Relaxed structures from a DFT study of gaseous CrO3; name: chromium trioxide

They can include metastable forms and fragments. An ion may have rearranged or come apart. Learned potentials proposed many of the starting structures.

The neutral form of CrO3 (1 Cr and 3 O atoms, singlet), relaxed in ωB97X-D3(BJ):
4
pbc="F F F"
Cr -0.178 -0.03 -0.111
O 0.826 -0.878 -0.951
O -0.04 1.521 -0.208
O -0.608 -0.613 1.27

The cation of CrO3 (1 Cr and 3 O atoms, charge +1, doublet), relaxed in ωB97X-D3(BJ):
4
pbc="F F F"
Cr -0.358 -0.099 -0.179
O 0.735 -0.848 -0.929
O 0.055 1.543 -0.15
O -0.432 -0.595 1.258

The anion of CrO3 (1 Cr and 3 O atoms, charge -1, doublet), relaxed in ωB97X-D3(BJ):
4
pbc="F F F"
Cr 0 0 0
O 0.938 -0.911 -0.936
O -0.165 1.57 -0.311
O -0.772 -0.659 1.247
